Relaxed surfaces of PtCuLi2 (Fm-3m)

Miller indices refer to the conventional cell with roughly a = 5.8 Å. A slab's termination, or an adsorbate's site, needn't be the most stable one. Unless it was free, the lattice is the bulk crystal's, which may come from another functional.

A (111) slab (10 Cu, 20 Li and 10 Pt atoms), relaxed in r2SCAN:
40
Lattice="4.1004 0 0 0 7.102 0 0 0 30.9596" pbc="T T F"
Li 2.05 6.907 7.342
Cu 0 1.351 7.584
Li 0 4.008 7.696
Pt 2.05 2.434 8.418
Pt 0 6.341 8.897
Li 2.05 4.896 9.232
Li 0 1.914 9.851
Cu 2.05 0.336 10.012
Cu 0 4.393 10.596
Li 2.05 2.964 11.034
Li 0 6.913 11.407
Pt 2.05 5.49 11.853
Pt 0 2.296 12.31
Li 2.05 0.889 12.756
Li 0 4.721 13.045
Cu 2.05 3.402 13.714
Cu 0 0.057 13.9
Li 2.05 5.847 14.545
Li 0 2.389 14.709
Pt 2.05 1.184 15.48
Pt 0 4.735 15.48
Li 0 7.08 16.25
Li 2.05 3.622 16.415
Cu 0 2.311 17.06
Cu 2.05 6.067 17.246
Li 0 4.748 17.915
Li 2.05 1.478 18.203
Pt 0 0.071 18.65
Pt 2.05 3.979 19.107
Li 0 2.556 19.552
Li 2.05 6.505 19.926
Cu 0 5.077 20.364
Cu 2.05 2.032 20.948
Li 0 0.453 21.109
Li 2.05 4.574 21.728
Pt 0 3.129 22.063
Pt 2.05 7.036 22.541
Li 0 5.461 23.264
Cu 0 1.016 23.375
Li 2.05 2.562 23.618

A (111) slab (5 Cu, 10 Li and 5 Pt atoms), relaxed in r2SCAN with the first 8 atoms held:
20
Lattice="4.1004 0 0 -2.0502 3.551 0 0 0 30.1226" pbc="T T F"
Li 2.05 1.184 12.132
Cu 0 0 12.969
Li 0 2.367 13.806
Pt 2.05 1.184 14.643
Li 0 0 15.48
Cu 0 2.367 16.317
Li 2.05 1.184 17.154
Pt 0 0 17.991
Li 2.05 1.184 6.937
Pt 0 0 8.121
Li 0 2.367 8.692
Cu 2.05 1.184 9.577
Li 0 0 10.518
Pt 0 2.367 11.283
Li 0 2.367 18.882
Cu 2.05 1.184 19.879
Li 0 0 20.335
Pt 0 2.367 21.503
Cu 0 0 22.483
Li 2.05 1.184 22.783

A (110) slab (7 Cu, 14 Li and 7 Pt atoms), relaxed in r2SCAN:
28
Lattice="4.1004 0 0 0 5.7988 0 0 0 26.5211" pbc="T T F"
Li 2.05 1.415 6.652
Li 2.05 4.384 6.652
Pt 0 0 7.282
Cu 0 2.899 7.36
Cu 2.05 0 8.935
Pt 2.05 2.899 8.906
Li 0 1.435 9.273
Li 0 4.364 9.273
Li 2.05 1.459 11.101
Li 2.05 4.34 11.101
Pt 0 0 11.286
Cu 0 2.899 11.288
Cu 2.05 0 13.261
Li 0 1.455 13.261
Pt 2.05 2.899 13.261
Li 0 4.344 13.261
Pt 0 0 15.235
Cu 0 2.899 15.233
Li 2.05 1.459 15.42
Li 2.05 4.34 15.42
Li 0 1.435 17.248
Li 0 4.364 17.248
Cu 2.05 0 17.586
Pt 2.05 2.899 17.615
Pt 0 0 19.239
Cu 0 2.899 19.161
Li 2.05 1.415 19.869
Li 2.05 4.384 19.869

A (211) slab (9 Cu, 18 Li and 9 Pt atoms), relaxed in r2SCAN with the first 12 atoms held:
36
Lattice="4.1004 0 0 0 10.0438 0 0 0 23.6894" pbc="T T F"
Cu 2.05 1.674 10.661
Li 2.05 4.185 10.661
Pt 2.05 6.696 10.661
Li 2.05 9.207 10.661
Li 0 0.837 11.845
Pt 0 3.348 11.845
Li 0 5.859 11.845
Cu 0 8.37 11.845
Pt 2.05 0 13.028
Li 2.05 2.511 13.028
Cu 2.05 5.022 13.028
Li 2.05 7.533 13.028
Li 0 0.931 6.606
Li 0 6.046 6.581
Cu 0 3.631 7.195
Pt 0 8.573 7.191
Li 2.05 7.152 8.03
Li 2.05 2.1 8.132
Cu 2.05 9.642 8.141
Pt 2.05 4.633 8.154
Pt 0 0.591 9.265
Cu 0 5.572 9.338
Li 0 3.053 9.457
Li 0 8.011 9.492
Li 0 3.643 14.232
Li 0 8.728 14.197
Cu 0 1.124 14.351
Pt 0 6.105 14.424
Pt 2.05 2.062 15.535
Cu 2.05 7.098 15.548
Li 2.05 4.596 15.558
Li 2.05 9.587 15.659
Cu 0 3.065 16.495
Pt 0 8.167 16.499
Li 0 0.65 17.108
Li 0 5.765 17.083

A (331) slab (16 Cu, 32 Li and 16 Pt atoms), relaxed in r2SCAN with the first 22 atoms held:
64
Lattice="8.2007 0 0 2.0502 8.9365 0 0 0 24.8626" pbc="T T F"
Li 2.05 5.174 10.768
Li 6.151 5.174 10.768
Cu 4.1 3.763 11.101
Cu 8.201 3.763 11.101
Li 2.05 2.352 11.434
Li 6.151 2.352 11.434
Pt 4.1 0.941 11.766
Pt 8.201 0.941 11.766
Li 4.1 8.466 12.099
Li 8.201 8.466 12.099
Cu 2.05 7.055 12.431
Cu 6.151 7.055 12.431
Li 4.1 5.644 12.764
Li 8.201 5.644 12.764
Pt 2.05 4.233 13.096
Pt 6.151 4.233 13.096
Li 4.1 2.822 13.429
Li 8.201 2.822 13.429
Cu 2.05 1.411 13.762
Cu 6.151 1.411 13.762
Li 0 0 14.094
Li 4.1 0 14.094
Li 1.82 1.404 7.212
Li 6.398 1.402 7.196
Cu 4.11 2.493 7.534
Li 4.157 7.439 7.591
Li 8.157 7.419 7.604
Pt 6.159 8.934 7.953
Pt 2.054 8.708 8.07
Li 8.183 4.52 8.423
Li 4.127 4.758 8.501
Cu 2.035 6.141 8.65
Cu 6.166 6.234 8.653
Pt 2.147 3.338 9.062
Pt 6.063 3.306 9.075
Li 8.218 1.941 9.358
Cu 2.036 0.392 9.644
Cu 6.174 0.429 9.631
Li 4.088 1.822 9.615
Li 6.176 8.027 10.203
Pt 8.196 6.526 10.256
Pt 4.106 6.591 10.277
Li 2.027 7.975 10.276
Li 6.174 6.135 14.587
Pt 4.095 7.52 14.585
Pt 8.206 7.584 14.607
Li 2.025 6.083 14.66
Li 2.063 3.352 15.247
Cu 8.177 4.744 15.232
Cu 4.115 4.782 15.218
Li 6.134 3.232 15.504
Pt 4.003 1.836 15.801
Pt 8.288 1.868 15.787
Cu 2.035 7.876 16.21
Cu 6.166 7.969 16.213
Li 2.024 0.415 16.361
Li 6.168 0.653 16.44
Pt 6.147 5.402 16.793
Pt 2.041 5.176 16.91
Cu 2.041 2.681 17.328
Li 4.044 6.671 17.272
Li 8.244 6.691 17.258
Li 4.331 3.769 17.651
Li 7.953 3.772 17.666
